Relaxed surfaces of Pb2Y15In15O48 (P1)

Miller indices refer to the conventional cell with roughly a = 11.6 Å, b = 8.1 Å, c = 11.0 Å, alpha = 90.0°, beta = 90.0°, gamma = 90.0°. A slab's termination, or an adsorbate's site, needn't be the most stable one. Unless it was free, the lattice is the bulk crystal's, which may come from another functional.

A (1-11) slab (30 In, 96 O, 4 Pb and 30 Y atoms), relaxed in r2SCAN with the first 66 atoms held:
160
Lattice="13.7464 0 0 4.8206 13.3466 0 0 0 26.3825" pbc="T T F"
O 8.257 3.554 11.01
O 17.357 10.138 11.056
O 11.943 6.323 11.402
O 10.946 10.495 11.436
Y 3.238 5.421 11.53
Y 12.502 12.096 11.499
O 7.452 12.972 11.502
Pb 5.672 1.946 11.568
Y 15.118 8.712 11.612
In 2.19 1.715 11.734
In 9.101 1.708 11.725
In 6.876 5.055 11.738
In 13.691 5.08 11.702
In 11.481 8.389 11.698
Y 5.888 11.296 11.712
In 9.197 11.733 11.736
O 1.683 3.806 11.791
Y 10.309 4.751 11.821
In 4.696 8.377 11.787
In 16.145 11.759 11.779
Y 12.398 1.442 11.917
Y 8.047 8.152 12.016
O 6.006 6.866 12.536
O 10.385 0.131 12.572
O 12.425 3.583 12.571
O 8.701 6.042 12.588
O 18.062 12.687 12.56
O 7.451 0.787 12.676
O 7.896 10.32 12.673
O 2.957 7.669 12.768
O 13.287 8.57 12.887
O 3.918 1.976 13.029
O 9.717 3.087 13.354
O 10.157 8.386 13.37
O 5.201 9.829 13.391
O 15.628 10.448 13.382
O 6.453 4.097 13.636
O 1.243 1.501 13.659
O 3.454 4.915 13.745
O 14.371 5.718 13.692
O 12.547 11.473 13.693
O 9.824 12.378 13.697
O 11.148 5.591 14.288
Y 1.409 3.669 14.379
O 12.079 1.312 14.503
In 11.559 3.477 14.519
Y 12.842 7.038 14.538
In 13.877 10.025 14.521
Y 10.548 10.284 14.454
In 11.716 13.27 14.527
Y 3.472 0.405 14.58
In 4.682 3.365 14.575
In 2.499 6.623 14.584
In 9.373 6.739 14.602
In 6.997 10.043 14.598
Pb 4.855 13.329 14.581
Y 6.059 6.33 14.731
O 7.566 7.966 14.679
Y 17.191 9.65 14.778
Y 15.228 13.15 14.827
Y 8.088 3.113 14.854
O 6.629 12.168 14.867
O 5.676 1.554 15.227
O 15.073 8.298 15.246
O 8.604 0.917 15.39
O 4.294 7.576 15.36
O 9.777 13.297 7.736
O 14.166 6.782 7.812
O 5.966 4.945 7.961
O 15.328 11.599 8.036
O 1.594 1.123 8.097
O 12.212 1.534 8.109
O 9.535 2.526 8.101
O 10.827 7.95 8.081
O 7.635 8.142 8.059
O 4.996 9.129 8.101
Y 10.336 0.469 8.73
Y 5.818 6.976 8.706
In 6.626 0.244 8.805
In 11.356 3.346 8.837
Y 7.945 3.855 8.835
In 6.826 9.928 8.798
O 12.119 11.407 8.8
In 15.846 6.805 8.894
In 9.17 7.008 8.902
Pb 13.931 10.285 8.906
Y 17.28 10.466 8.898
In 13.664 0.292 8.967
O 6.375 2.339 8.955
In 4.667 3.653 8.951
O 2.781 4.726 8.957
Y 12.449 6.666 8.974
Y 8.144 13.341 8.991
Y 1.295 3.108 9.084
Y 10.488 9.896 9.121
O 10.24 5.161 9.282
O 15.612 8.968 9.257
O 8.53 11.019 9.403
O 5.558 11.696 9.363
O 13.141 4.353 9.455
O 3.369 2.118 9.892
O 7.513 6.104 9.932
O 12.72 8.755 9.893
O 8.48 0.343 10.003
O 3.981 7.089 10.063
O 16.755 12.9 10.06
O 9.64 8.295 10.537
O 14.13 1.624 10.597
O 10.835 2.3 10.646
O 10.398 13.092 10.645
O 14.965 6.553 10.846
O 6.39 9.136 10.75
O 5.059 4.425 10.901
O 14.334 10.892 10.963
O 17.225 11.902 15.395
O 12.187 9.128 15.463
O 2.958 2.571 15.586
O 8.106 5.285 15.562
O 13.346 3.497 15.685
O 8.802 10.258 15.742
O 15.624 5.385 16.204
O 14.494 11.404 16.163
O 5.259 4.751 16.273
O 11.127 12.125 16.251
O 10.349 2.996 16.37
O 5.863 9.736 16.453
O 9.923 7.594 16.698
O 0.689 0.724 16.808
O 13.158 6.716 16.923
O 8.493 13.343 17.033
Y 12.485 1.906 17.146
O 7.426 2.824 17.071
O 16.723 9.523 17.09
Y 7.987 8.623 17.162
O 10.893 0.336 17.271
Y 5.832 1.32 17.419
In 9.08 1.489 17.414
In 13.84 4.731 17.382
Y 15.11 7.989 17.435
In 4.656 8.138 17.383
In 11.744 8.408 17.428
In 9.417 11.438 17.425
In 16.431 11.608 17.401
Y 6.13 11.761 17.395
In 2.472 1.8 17.496
In 7.122 4.953 17.465
O 6.477 7.062 17.489
Y 3.47 4.745 17.642
Y 12.741 11.42 17.64
Pb 10.467 5 17.733
O 13.551 9.313 18.149
O 4.31 2.625 18.204
O 1.65 3.585 18.216
O 3.227 6.88 18.248
O 10.933 10.23 18.19
O 7.716 0.187 18.294
O 7.758 10.558 18.3
O 12.388 3.611 18.388
O 4.365 11.827 18.466
O 8.621 4.847 18.799

A (-111) slab (30 In, 96 O, 4 Pb and 30 Y atoms), relaxed in r2SCAN with the first 62 atoms held:
160
Lattice="13.6946 0 0 -4.7848 13.3595 0 0 0 26.4072" pbc="T T F"
O 7.677 1.365 11.139
O -1.38 7.913 11.185
Y 0.619 6.677 11.441
O 0.091 1.935 11.477
Y 5.055 13.355 11.473
O 3.673 4.312 11.573
Y 12.114 3.374 11.737
In 1.877 3.056 11.798
In 11.01 6.383 11.845
In -0.525 9.735 11.838
In 6.3 9.72 11.81
Y 2.953 10.192 11.804
O 8.016 11.06 11.754
Y 5.224 2.642 11.886
In 8.683 3.06 11.917
Pb 4.094 6.421 11.863
In 1.73 13.098 11.919
In 8.509 13.19 11.893
Y 7.739 6.068 11.996
O 4.514 8.525 11.982
Y 9.606 9.497 12.031
Y -1.663 12.803 11.974
O 6.819 4.025 12.648
O 9.838 4.738 12.606
O 0.741 11.318 12.591
O 3.224 1.64 12.666
O -0.905 5.525 12.688
O 7.599 8.257 12.697
O -2.341 10.684 12.695
O 3.51 12.374 12.836
O 11.453 0.213 12.952
O 2.224 6.627 13.037
O 10.337 7.751 13.37
O 5.959 1.14 13.488
O -3.86 13.158 13.569
O 9.153 2.192 13.81
O 1.341 3.696 13.801
O 4.925 6.2 13.821
O -0.113 8.77 13.776
O 5.615 10.359 13.772
O 12.222 2.909 13.921
O 2.803 9.673 14
O 7.992 5.909 14.408
O -1.114 12.597 14.435
In 4.075 1.335 14.634
In -0.523 4.695 14.615
In 6.25 4.684 14.641
In 8.502 7.972 14.63
Y 4.922 8.381 14.595
O 9.163 10.05 14.626
Pb 7.369 11.59 14.56
In 10.922 1.33 14.707
Y 0.547 1.721 14.661
Y 2.883 5.05 14.687
In 1.628 8.016 14.705
In 3.908 11.411 14.711
In -2.945 11.522 14.654
O 4.495 3.458 14.778
Y 0.422 10.998 14.751
Y 9.595 4.371 14.88
Y -1.832 7.835 14.943
Y 7.59 1.116 15.038
O 1.366 4.691 7.727
O 5.762 11.274 7.779
O 9.404 2.944 8.145
O 10.556 7.181 8.094
O 6.035 0.454 8.153
O 4.737 5.81 8.209
O 7.886 6.224 8.233
O -1.437 12.888 8.232
O -0.017 9.576 8.274
O 9.121 12.389 8.253
O 3.46 9.298 8.635
O 12.709 2.616 8.662
In -0.297 4.667 8.846
Y 9.686 4.994 8.848
In 4.253 1.333 8.906
In 10.867 1.655 8.947
In 4.09 11.437 8.866
Y 0.414 11.816 8.895
Y 7.617 1.704 8.962
Y 5.023 7.805 9.043
In 8.733 8.004 8.985
Pb -1.608 8.272 8.988
In 1.648 8.389 8.996
Y 2.921 4.668 9.077
In 6.394 4.964 9.106
O 0.081 6.908 9.087
Y 7.329 11.401 9.109
In -2.856 11.613 9.1
O 9.26 0.223 9.159
Y 0.53 1.104 9.194
O 2.512 2.357 9.466
O 5.597 3.021 9.487
O 6.99 9.056 9.541
O 10.2 9.601 9.582
O 12.032 0.091 10.021
O 11.61 4.981 10.037
O 2.932 6.816 9.998
O 2.323 11.648 10.067
O 8.111 4.355 10.248
O -1.115 11.138 10.328
O 0.958 4.605 10.62
O 5.932 6.408 10.686
O -3.405 12.971 10.674
O 4.833 0.412 10.78
O 9.328 7.06 10.761
O 5.128 11.144 10.76
O 10.42 2.229 10.977
O 1.291 8.877 11.032
O 11.392 5.582 15.314
O 0.771 6.173 15.37
O 2.115 12.292 15.408
O 4.934 13.104 15.458
O 7.543 3.361 15.657
O 3.367 7.305 15.705
O 6.724 8.15 15.806
O -1.898 9.948 15.84
O 12.597 0.972 15.886
O 2.326 1.376 15.855
O 5.587 1.259 16.284
O 1.178 9.465 16.268
O 10.33 2.802 16.438
O 0.184 3.523 16.404
O 9.763 7.713 16.354
O 4.557 10.22 16.408
O -3.853 12.181 16.484
O 5.643 5.467 16.855
O 2.798 4.613 17.068
O -1.16 7.394 17.181
Y 9.551 9.93 17.216
Y 7.558 6.622 17.336
O 7.316 11.168 17.252
O 8.121 0.884 17.371
Y 5.126 3.103 17.393
O 9.123 5.12 17.394
In 10.977 6.034 17.416
O -0.281 12.049 17.374
In 1.573 12.923 17.426
In 1.885 2.707 17.48
Y 0.486 5.94 17.546
In 8.203 13.057 17.546
In 8.455 3.012 17.587
In 3.876 6.444 17.593
In 6.23 9.412 17.563
Y 4.82 12.688 17.623
Y 12.203 2.607 17.667
Y 2.818 9.413 17.697
Y -2.163 13.05 17.731
Pb -0.789 9.833 17.973
O 0.486 1.29 18.277
O 3.518 1.803 18.337
O -1.37 4.725 18.341
O 2.043 7.243 18.299
O 4.716 8.234 18.33
O 7.97 8.523 18.283
O 2.926 11.555 18.319
O 11.246 0.563 18.352
O -2.751 10.929 18.516
O 6.782 3.307 18.644

A (11-1) slab (30 In, 96 O, 4 Pb and 30 Y atoms), relaxed in r2SCAN with the first 61 atoms held:
160
Lattice="13.7464 0 0 -4.8446 13.3648 0 0 0 26.4022" pbc="T T F"
Y 1.055 11.518 11.389
O -2.951 9.65 11.535
Y 10.309 4.809 11.555
O 7.348 7.169 11.576
Y -1.388 8.044 11.581
Y 8.088 1.367 11.737
O 2.949 0.417 11.77
In 4.682 1.737 11.807
In 6.876 5.039 11.771
In -0.055 5.083 11.774
In 2.165 8.402 11.823
In 9.044 8.459 11.767
In -2.434 11.702 11.819
In 4.365 11.724 11.774
In 11.559 1.842 11.873
O 6.453 2.919 11.943
Y 1.409 2.062 11.964
Y 3.238 5.406 11.975
Y 5.716 8.65 11.954
Y 7.669 12.117 11.961
O 10.374 0.102 12.377
O 13.356 0.849 12.601
O 1.183 6.661 12.601
O 7.714 9.919 12.572
O 3.454 3.252 12.698
O -1.804 5.986 12.678
O 4 7.499 12.706
O 2.62 12.57 12.71
O -0.517 11.519 13.018
O 8.701 4.827 13.056
O 4.992 10.387 13.346
O 0.624 3.716 13.355
O 11.148 3.141 13.557
O 6.006 5.301 13.733
O 9.623 7.819 13.745
O -3.373 11.92 13.699
O 5.211 1.042 13.81
O -1.33 8.64 13.802
O 1.797 9.279 13.777
O 8.115 1.852 13.931
O 7.438 12.173 14.313
O 1.931 1.366 14.418
Y 6.059 3.148 14.419
O 2.957 5.522 14.539
In 6.883 10.144 14.54
Y -1.361 13.163 14.477
In 0.187 0.1 14.604
In 7.023 0.095 14.614
In 2.499 3.426 14.593
Y 8.047 6.414 14.559
In 4.696 6.728 14.632
In -2.265 6.81 14.596
O 6.399 8.041 14.592
Y -3.351 9.824 14.594
Pb 0.022 10.128 14.619
Pb 10.505 0.358 14.725
In 9.373 3.471 14.7
Y 1.371 7.051 14.826
Y -0.904 3.682 14.923
Y 3.46 10.35 14.979
O -0.459 5.889 15.37
O 5.105 0.565 7.814
Pb 5.413 2.809 7.933
O 9.803 7.772 8.025
O 10.503 1.914 8.128
O 6.354 6.583 8.072
O 1.477 8.559 8.139
O 4.813 11.079 8.1
O 7.483 11.967 8.126
O 0.388 4.194 8.186
O 3.101 5.257 8.238
O -3.008 12.058 8.231
Y 1.273 6.431 8.731
O 7.364 2.113 8.758
Y 5.621 13.164 8.833
In 6.82 0.038 8.889
Y 12.371 3.091 8.865
O 10.854 4.664 8.911
In -2.411 6.717 8.879
Y 3.277 9.758 8.914
In 6.51 10.159 8.95
In 9.122 3.226 9.003
In 2.201 3.47 8.952
O -1.665 8.773 9.04
In 0.058 9.846 9.009
O 1.61 11.309 9.015
Pb -4.695 13.081 8.974
In 4.644 6.458 9.116
Y 8.094 6.928 9.147
Y -3.493 9.934 9.089
Y 3.474 0.111 9.227
O 1.36 1.432 9.44
O 3.898 2.374 9.632
O 8.219 9.202 9.681
O 5.14 8.655 9.76
O 12.228 0.789 9.96
O 8.334 4.88 10.101
O -0.566 6.442 10.055
O -1.013 11.49 10.129
O 3.756 13.182 10.066
O 2.753 7.086 10.218
O 6.1 11.403 10.626
O 5.722 0.279 10.702
O -4.298 11.855 10.683
O 5.042 5.343 10.815
O 10.29 7.012 10.765
O 1.657 4.19 10.858
O 9.733 2.626 11.012
O 12.44 3.549 11.001
O 0.403 9.297 11.086
O 3.056 10.206 11.084
O 10.168 5.362 15.411
O 1.144 11.757 15.383
O 3.882 12.512 15.47
O -1.701 10.91 15.645
O 7.587 4.079 15.724
O 3.537 8.199 15.711
O 13.08 1.642 15.771
O 4.282 3.345 15.754
O 8.61 10.035 15.806
O -2.838 8.161 16.229
O 1.246 3.834 16.361
O 0.558 8.712 16.362
O 5.626 10.463 16.356
O 6.415 1.084 16.464
O 9.915 2.265 16.572
O 3.628 0.222 16.85
O 5.273 6.063 16.872
O -4.036 12.75 16.862
O 8.18 6.846 16.993
O 12.105 4.014 17.196
Y 3.33 4.823 17.244
Y 5.77 8.374 17.335
O 2.806 10.629 17.3
Y 1.245 1.739 17.353
In 4.678 2 17.375
In -0.079 5.436 17.438
O 1.783 6.418 17.441
In 9.141 8.675 17.425
Y 7.84 11.491 17.371
In 11.762 1.801 17.515
In 7.006 5.028 17.543
In -2.233 11.803 17.524
In 4.476 12.046 17.497
Y 1.261 12.201 17.539
Y 10.393 5.373 17.566
In 2.49 8.502 17.569
O 6.325 13.022 17.63
Y -1.294 8.838 17.697
Y 8.025 2.095 17.75
O 3.004 2.9 18.233
O 6.139 3.219 18.245
O -3.163 10.005 18.217
O -1.517 6.71 18.29
O 7.46 9.542 18.295
O -0.425 10.98 18.254
O 8.769 4.259 18.414
O 3.109 13.317 18.416
O 4.179 8.333 18.644
O -0.334 1.722 18.667

A (100) slab (15 In, 48 O, 2 Pb and 15 Y atoms), relaxed in r2SCAN with the first 32 atoms held:
80
Lattice="8.1287 0 0 0.0438 11.0533 0 0 0 26.3714" pbc="T T F"
Y 6.203 5.421 11.332
O 1.965 9.062 11.272
Y 6.037 10.906 11.291
O 2.071 3.443 11.368
In 4.138 2.78 11.641
In 8.134 2.689 11.722
In 4.033 8.266 11.744
In 8.115 8.279 11.695
Y 2.17 0.101 12.018
Y 2.11 5.549 12.003
O 6.134 1.932 12.124
O 6.016 7.52 12.157
O 4.442 10.142 12.669
O 4.604 4.553 12.766
O 7.425 4.329 12.904
O 7.392 9.976 12.901
O 0.809 1.636 13.445
O 3.23 7.205 13.412
O 3.671 1.776 13.534
O 0.311 7.373 13.66
Y 5.941 2.93 14.225
O 1.97 4.752 14.199
O 2.065 10.229 14.202
Y 6.279 8.286 14.321
Pb 0.01 0.021 14.598
In 8.097 5.452 14.594
In 4.027 5.583 14.573
In 4.139 11.008 14.596
O 6.147 0.822 15.025
Y 2.218 2.663 14.968
O 6.039 6.22 15.018
Y 1.909 8.127 15.027
O 0.129 1.909 7.937
O 4.07 7.421 7.852
O 3.891 2.086 8.024
O 0.334 7.588 8.2
O 2.086 10.369 8.354
O 2.075 4.775 8.474
Y 6.161 2.643 8.588
Y 6.133 8.17 8.606
In 3.945 0.155 8.77
In 4.012 5.569 8.816
In 0.116 0.019 8.864
O 6.094 0.547 9.046
Y 1.913 2.681 9.046
In 0.224 5.662 8.955
Y 2.336 8.302 8.987
O 6.184 6.109 9.11
O 4.563 9.356 9.774
O 7.643 3.809 9.855
O 4.832 3.95 9.935
O 7.39 9.451 10.004
O 3.346 6.65 10.508
O 0.703 1.027 10.599
O 3.659 0.988 10.663
O 0.322 6.322 10.955
O 4.314 3.669 15.445
O 7.756 9.282 15.629
O 4.851 9.356 15.643
O 7.358 3.805 15.704
O 3.372 6.761 16.239
O 0.778 1.187 16.283
O 3.55 1.068 16.409
O 0.457 6.633 16.456
O 2.055 8.946 17.154
O 2.077 3.328 17.293
Y 6.344 5.56 17.336
Y 6.015 10.941 17.345
In 8.019 2.806 17.441
In 4.267 2.913 17.421
In 4.171 8.316 17.408
In 8.091 8.429 17.56
Y 2.134 10.986 17.736
O 6.115 1.946 17.853
O 6.14 7.693 17.879
Pb 1.996 5.467 18.079
O 4.573 4.743 18.216
O 8.016 10.379 18.273
O 4.196 10.198 18.357
O 7.932 4.584 18.458
